Relaxed structures from a DFT study of gaseous Mg(NMe2); name: (dimethylamido)magnesium

They can include metastable forms and fragments. An ion may have rearranged or come apart. Learned potentials proposed many of the starting structures.

The neutral form of Mg(NMe2) (2 C, 6 H, 1 Mg and 1 N atoms, doublet), relaxed in ωB97X-D3(BJ):
10
pbc="F F F"
Mg -1.413 -0.689 1.973
C 1.063 0.18 0.546
N -0.34 -0.165 0.476
C -0.82 -0.061 -0.886
H 1.688 -0.485 -0.074
H 1.258 1.21 0.203
H 1.437 0.107 1.575
H -1.883 -0.324 -0.952
H -0.277 -0.733 -1.572
H -0.713 0.96 -1.29

The cation of Mg(NMe2) (2 C, 6 H, 1 Mg and 1 N atoms, charge +1, triplet), relaxed in ωB97X-D3(BJ):
10
pbc="F F F"
Mg -1.484 -0.763 2.076
C 1.088 0.191 0.548
N -0.305 -0.156 0.426
C -0.828 -0.057 -0.913
H 1.692 -0.473 -0.084
H 1.252 1.213 0.184
H 1.429 0.114 1.581
H -1.879 -0.342 -0.952
H -0.249 -0.701 -1.587
H -0.716 0.972 -1.279

The anion of Mg(NMe2) (2 C, 6 H, 1 Mg and 1 N atoms, charge -1, singlet), relaxed in ωB97X-D3(BJ):
10
pbc="F F F"
Mg -1.428 -0.719 2.057
C 1.065 0.178 0.52
N -0.326 -0.163 0.47
C -0.822 -0.056 -0.87
H 1.7 -0.478 -0.114
H 1.274 1.216 0.18
H 1.448 0.096 1.547
H -1.888 -0.317 -0.912
H -0.297 -0.725 -1.586
H -0.724 0.968 -1.292
